Relaxed structures from a DFT study of Ru(cyclo[CH2CHCHCHCHCH]) adsorbed on Ru(10-11)

They can include metastable forms and reference structures, such as a clean host or a free molecule. Learned potentials proposed many of the starting structures, and made any amorphous part.

A slab (C6H7Ru57), relaxed in rev-vdW-DF2 with the first 28 atoms held:
70
Lattice="9.7555 0 0 -4.8777 9.4871 0 0 0 25" pbc="T T F"
Ru 3.493 0 6
Ru 8.371 1.355 6
Ru 3.493 2.711 6
Ru -1.385 4.066 6
Ru 3.493 5.421 6
Ru -1.385 6.777 6
Ru 3.493 8.132 6
Ru 0.866 0 6.343
Ru 5.743 1.355 6.343
Ru 0.866 2.711 6.343
Ru 5.744 4.066 6.343
Ru 0.866 5.421 6.343
Ru 5.744 6.777 6.343
Ru 0.866 8.132 6.343
Ru 7.241 0 8.058
Ru 2.363 1.355 8.058
Ru 7.241 2.711 8.058
Ru 2.363 4.066 8.058
Ru -2.515 5.421 8.058
Ru 2.363 6.777 8.058
Ru -2.515 8.132 8.058
Ru 4.614 0 8.401
Ru -0.264 1.355 8.401
Ru 4.614 2.711 8.401
Ru -0.264 4.066 8.401
Ru 4.614 5.421 8.401
Ru -0.264 6.777 8.401
Ru 4.614 8.132 8.401
Ru 6.106 1.366 10.145
Ru 1.23 2.715 10.148
Ru 6.107 4.076 10.131
Ru 1.199 5.424 10.117
Ru 6.099 6.784 10.142
Ru 1.248 8.124 10.099
Ru 1.231 0.007 10.159
Ru 8.356 0.002 10.48
Ru 3.468 1.367 10.493
Ru -1.374 2.73 10.493
Ru 3.447 4.076 10.515
Ru -1.379 5.424 10.495
Ru 3.474 6.767 10.497
Ru -1.392 8.143 10.475
Ru 0.125 1.319 12.133
Ru 5.018 5.423 12.141
Ru 0.133 6.836 12.131
Ru 5.02 8.127 12.139
Ru 4.997 2.728 12.19
Ru 0.099 4.09 12.186
Ru 0.15 9.463 12.192
Ru 7.223 1.378 12.434
Ru 7.192 4.079 12.41
Ru -2.548 6.781 12.415
Ru 2.355 8.188 12.4
Ru 2.385 5.495 12.51
Ru -2.487 9.413 12.513
Ru 2.391 2.749 12.571
Ru 3.886 1.256 13.939
C 0.26 4.24 14.333
C 1.041 5.47 14.4
C 0.973 2.985 14.458
H 0.479 6.405 14.549
H 0.374 2.081 14.629
H -0.776 4.272 14.692
C 2.446 5.448 14.681
C 2.381 2.945 14.764
H 2.892 6.388 15.023
H 4.127 4.177 15.128
C 3.039 4.204 15.302
H 2.637 2.025 15.379
H 2.892 4.239 16.405

A slab (C6H7Ru57), relaxed in rev-vdW-DF2 with the first 28 atoms held:
70
Lattice="9.7555 0 0 -4.8777 9.4871 0 0 0 25" pbc="T T F"
Ru 3.493 0 6
Ru 8.371 1.355 6
Ru 3.493 2.711 6
Ru -1.385 4.066 6
Ru 3.493 5.421 6
Ru -1.385 6.777 6
Ru 3.493 8.132 6
Ru 0.866 0 6.343
Ru 5.743 1.355 6.343
Ru 0.866 2.711 6.343
Ru 5.744 4.066 6.343
Ru 0.866 5.421 6.343
Ru 5.744 6.777 6.343
Ru 0.866 8.132 6.343
Ru 7.241 0 8.058
Ru 2.363 1.355 8.058
Ru 7.241 2.711 8.058
Ru 2.363 4.066 8.058
Ru -2.515 5.421 8.058
Ru 2.363 6.777 8.058
Ru -2.515 8.132 8.058
Ru 4.614 0 8.401
Ru -0.264 1.355 8.401
Ru 4.614 2.711 8.401
Ru -0.264 4.066 8.401
Ru 4.614 5.421 8.401
Ru -0.264 6.777 8.401
Ru 4.614 8.132 8.401
Ru 6.119 1.355 10.119
Ru 6.11 6.79 10.124
Ru 1.217 8.134 10.147
Ru 1.223 0.008 10.16
Ru 1.235 2.715 10.158
Ru 6.106 4.062 10.157
Ru 1.22 5.427 10.151
Ru 8.373 0.008 10.499
Ru 3.479 1.35 10.463
Ru 8.362 2.707 10.488
Ru 3.47 4.078 10.495
Ru -1.411 5.433 10.477
Ru 3.471 6.772 10.492
Ru -1.412 8.142 10.492
Ru 5.033 0.011 12.12
Ru 0.112 4.106 12.123
Ru 0.121 6.786 12.139
Ru 4.994 8.124 12.143
Ru 0.101 1.353 12.189
Ru 4.991 2.691 12.156
Ru 5.002 5.438 12.203
Ru 7.202 1.363 12.415
Ru 7.22 4.071 12.446
Ru -2.55 6.773 12.427
Ru 2.331 8.128 12.422
Ru 2.342 2.668 12.53
Ru 2.357 5.482 12.502
Ru -2.49 9.439 12.452
Ru 3.898 4.097 14.004
H 0.313 1.526 14.277
C 1.218 2.205 14.315
H 2.442 0.358 14.428
C 2.484 1.494 14.367
H 0.352 4.17 14.672
C 3.623 2.098 15.089
H 4.512 1.479 15.223
C 1.005 3.433 15.184
C 2.315 4.081 15.577
C 3.431 3.249 15.908
H 0.455 3.135 16.104
H 2.221 5.034 16.108
H 4.164 3.521 16.672

A slab (C6H7Ru57), relaxed in rev-vdW-DF2 with the first 28 atoms held:
70
Lattice="9.7555 0 0 -4.8777 9.4871 0 0 0 25" pbc="T T F"
Ru 3.493 0 6
Ru 8.371 1.355 6
Ru 3.493 2.711 6
Ru -1.385 4.066 6
Ru 3.493 5.421 6
Ru -1.385 6.777 6
Ru 3.493 8.132 6
Ru 0.866 0 6.343
Ru 5.743 1.355 6.343
Ru 0.866 2.711 6.343
Ru 5.744 4.066 6.343
Ru 0.866 5.421 6.343
Ru 5.744 6.777 6.343
Ru 0.866 8.132 6.343
Ru 7.241 0 8.058
Ru 2.363 1.355 8.058
Ru 7.241 2.711 8.058
Ru 2.363 4.066 8.058
Ru -2.515 5.421 8.058
Ru 2.363 6.777 8.058
Ru -2.515 8.132 8.058
Ru 4.614 0 8.401
Ru -0.264 1.355 8.401
Ru 4.614 2.711 8.401
Ru -0.264 4.066 8.401
Ru 4.614 5.421 8.401
Ru -0.264 6.777 8.401
Ru 4.614 8.132 8.401
Ru 1.231 0.016 10.149
Ru 6.106 1.361 10.15
Ru 1.238 2.712 10.142
Ru 6.113 4.08 10.142
Ru 1.207 5.417 10.15
Ru 6.091 6.793 10.14
Ru 1.231 8.133 10.127
Ru 8.332 0.016 10.492
Ru 3.504 1.362 10.505
Ru 8.336 2.714 10.492
Ru 3.485 4.072 10.473
Ru -1.417 5.427 10.489
Ru 3.47 6.784 10.48
Ru -1.409 8.133 10.477
Ru 0.161 1.354 12.122
Ru 0.139 4.063 12.128
Ru 4.996 5.451 12.121
Ru 0.12 6.771 12.13
Ru 4.991 8.151 12.143
Ru 4.979 2.816 12.22
Ru 0.108 9.391 12.199
Ru 2.332 5.424 12.418
Ru -2.561 6.81 12.416
Ru 2.338 8.092 12.423
Ru 7.299 1.321 12.546
Ru 2.339 2.763 12.492
Ru 7.229 4.085 12.511
Ru -2.536 9.429 12.496
Ru 4.031 1.368 13.861
C 7.677 2.815 14.491
H -1.065 3.217 14.599
C 6.558 3.717 14.574
C 7.478 1.39 14.7
H 8.407 0.836 14.887
C 5.239 3.151 14.922
H 6.727 4.727 14.968
H 4.451 3.886 15.11
C 5.136 1.872 15.568
H 1.243 9.423 15.562
C 6.375 1.003 15.676
H 4.41 1.797 16.392
H 6.78 1.106 16.708

A slab (C6H7Ru57), relaxed in rev-vdW-DF2 with the first 28 atoms held:
70
Lattice="9.7555 0 0 -4.8777 9.4871 0 0 0 25" pbc="T T F"
Ru 3.493 0 6
Ru 8.371 1.355 6
Ru 3.493 2.711 6
Ru -1.385 4.066 6
Ru 3.493 5.421 6
Ru -1.385 6.777 6
Ru 3.493 8.132 6
Ru 0.866 0 6.343
Ru 5.743 1.355 6.343
Ru 0.866 2.711 6.343
Ru 5.744 4.066 6.343
Ru 0.866 5.421 6.343
Ru 5.744 6.777 6.343
Ru 0.866 8.132 6.343
Ru 7.241 0 8.058
Ru 2.363 1.355 8.058
Ru 7.241 2.711 8.058
Ru 2.363 4.066 8.058
Ru -2.515 5.421 8.058
Ru 2.363 6.777 8.058
Ru -2.515 8.132 8.058
Ru 4.614 0 8.401
Ru -0.264 1.355 8.401
Ru 4.614 2.711 8.401
Ru -0.264 4.066 8.401
Ru 4.614 5.421 8.401
Ru -0.264 6.777 8.401
Ru 4.614 8.132 8.401
Ru 6.115 1.37 10.125
Ru 1.236 5.421 10.122
Ru 6.101 6.79 10.149
Ru 1.229 0.004 10.153
Ru 1.218 2.715 10.151
Ru 6.098 4.077 10.15
Ru 1.23 8.136 10.162
Ru 8.357 0.008 10.484
Ru 3.482 1.352 10.492
Ru -1.402 2.726 10.483
Ru 3.475 4.064 10.484
Ru -1.396 5.436 10.49
Ru 3.473 6.78 10.482
Ru -1.401 8.135 10.506
Ru 0.12 1.367 12.145
Ru 5.006 2.718 12.141
Ru 0.133 4.072 12.146
Ru 5.001 5.422 12.142
Ru 5.027 8.137 12.143
Ru 0.123 6.791 12.199
Ru 0.154 9.485 12.188
Ru 7.207 1.365 12.42
Ru 2.334 2.729 12.423
Ru 7.216 4.06 12.425
Ru 2.324 5.437 12.416
Ru 2.382 8.133 12.434
Ru 2.36 0.091 12.481
Ru -2.538 6.696 12.479
Ru -1.175 8.149 14.025
H 1.53 8.082 15.347
H 5.435 0.869 15.643
H 2.955 1.104 15.574
C 0.475 8.207 15.605
C 3.417 0.128 15.732
H 0.117 6.057 15.666
C -0.308 7.053 15.808
C -2.296 8.493 15.928
H -3.382 8.592 15.893
C -1.716 7.188 15.991
C 4.875 0.056 16.128
H -2.349 6.306 16.085
H 5.024 0.161 17.226

A slab (C6H7Ru57), relaxed in rev-vdW-DF2 with the first 28 atoms held:
70
Lattice="9.7555 0 0 -4.8777 9.4871 0 0 0 25" pbc="T T F"
Ru 3.493 0 6
Ru 8.371 1.355 6
Ru 3.493 2.711 6
Ru -1.385 4.066 6
Ru 3.493 5.421 6
Ru -1.385 6.777 6
Ru 3.493 8.132 6
Ru 0.866 0 6.343
Ru 5.743 1.355 6.343
Ru 0.866 2.711 6.343
Ru 5.744 4.066 6.343
Ru 0.866 5.421 6.343
Ru 5.744 6.777 6.343
Ru 0.866 8.132 6.343
Ru 7.241 0 8.058
Ru 2.363 1.355 8.058
Ru 7.241 2.711 8.058
Ru 2.363 4.066 8.058
Ru -2.515 5.421 8.058
Ru 2.363 6.777 8.058
Ru -2.515 8.132 8.058
Ru 4.614 0 8.401
Ru -0.264 1.355 8.401
Ru 4.614 2.711 8.401
Ru -0.264 4.066 8.401
Ru 4.614 5.421 8.401
Ru -0.264 6.777 8.401
Ru 4.614 8.132 8.401
Ru 6.112 1.36 10.142
Ru 1.226 2.714 10.137
Ru 6.109 4.092 10.123
Ru 1.209 5.422 10.138
Ru 6.097 6.786 10.15
Ru 1.232 8.13 10.132
Ru 1.222 0.006 10.162
Ru 8.346 0.006 10.487
Ru 3.47 1.345 10.482
Ru 8.343 2.72 10.491
Ru 3.499 4.086 10.471
Ru -1.419 5.433 10.485
Ru 3.497 6.758 10.508
Ru -1.414 8.132 10.512
Ru 0.153 1.357 12.142
Ru 5.012 2.703 12.107
Ru 0.123 4.061 12.145
Ru 0.131 6.784 12.145
Ru 4.959 5.372 12.239
Ru 4.997 8.164 12.152
Ru 0.116 9.467 12.197
Ru 7.247 1.32 12.438
Ru 2.293 5.418 12.401
Ru -2.529 6.802 12.433
Ru 2.338 8.122 12.423
Ru 2.317 2.755 12.501
Ru 7.272 4.021 12.508
Ru -2.49 9.457 12.515
Ru 4.009 1.651 13.946
C 4.806 5.024 14.423
C 6.257 5.132 14.402
H -3.074 6.143 14.576
C 7.088 3.988 14.666
H 4.265 5.939 14.697
C 4.227 3.812 15.026
H -1.636 4.23 14.951
H 6.943 1.853 15.093
H 3.191 3.91 15.365
C 5.008 2.752 15.538
C 6.524 2.813 15.459
H 4.601 2.206 16.402
H 6.904 2.903 16.499

A slab (C6H7Ru57), relaxed in rev-vdW-DF2 with the first 28 atoms held:
70
Lattice="9.7555 0 0 -4.8777 9.4871 0 0 0 25" pbc="T T F"
Ru 3.493 0 6
Ru 8.371 1.355 6
Ru 3.493 2.711 6
Ru -1.385 4.066 6
Ru 3.493 5.421 6
Ru -1.385 6.777 6
Ru 3.493 8.132 6
Ru 0.866 0 6.343
Ru 5.743 1.355 6.343
Ru 0.866 2.711 6.343
Ru 5.744 4.066 6.343
Ru 0.866 5.421 6.343
Ru 5.744 6.777 6.343
Ru 0.866 8.132 6.343
Ru 7.241 0 8.058
Ru 2.363 1.355 8.058
Ru 7.241 2.711 8.058
Ru 2.363 4.066 8.058
Ru -2.515 5.421 8.058
Ru 2.363 6.777 8.058
Ru -2.515 8.132 8.058
Ru 4.614 0 8.401
Ru -0.264 1.355 8.401
Ru 4.614 2.711 8.401
Ru -0.264 4.066 8.401
Ru 4.614 5.421 8.401
Ru -0.264 6.777 8.401
Ru 4.614 8.132 8.401
Ru 6.096 1.363 10.104
Ru 6.128 4.084 10.095
Ru 6.09 6.789 10.143
Ru 1.24 8.128 10.122
Ru 1.219 0.021 10.175
Ru 1.225 2.714 10.18
Ru 1.206 5.408 10.155
Ru 8.328 0.026 10.511
Ru 3.479 1.357 10.495
Ru 8.341 2.705 10.503
Ru 3.482 4.089 10.461
Ru -1.411 5.419 10.498
Ru 3.467 6.792 10.481
Ru -1.414 8.125 10.474
Ru 4.997 2.876 12.11
Ru 5.004 5.451 12.125
Ru 0.135 6.767 12.123
Ru 5.023 8.147 12.147
Ru 0.128 1.342 12.188
Ru 0.163 4.055 12.182
Ru 0.096 9.331 12.159
Ru 2.36 5.416 12.422
Ru -2.545 6.821 12.418
Ru 2.366 8.077 12.425
Ru 2.375 0 12.5
Ru 2.425 2.721 12.516
Ru 7.252 4.136 12.53
Ru 7.164 1.325 12.557
Ru 4.607 1.439 13.866
C 8.477 1.962 14.237
C -1.28 3.436 14.224
H -0.281 1.467 14.344
H -0.283 3.927 14.352
C 7.307 4.141 14.692
C 7.355 1.235 14.772
H -2.286 5.175 15.019
H 7.523 0.198 15.075
C 6.146 1.906 15.263
H 5.289 3.914 15.425
C 6.267 3.411 15.524
H 5.689 1.369 16.12
H 6.559 3.542 16.589
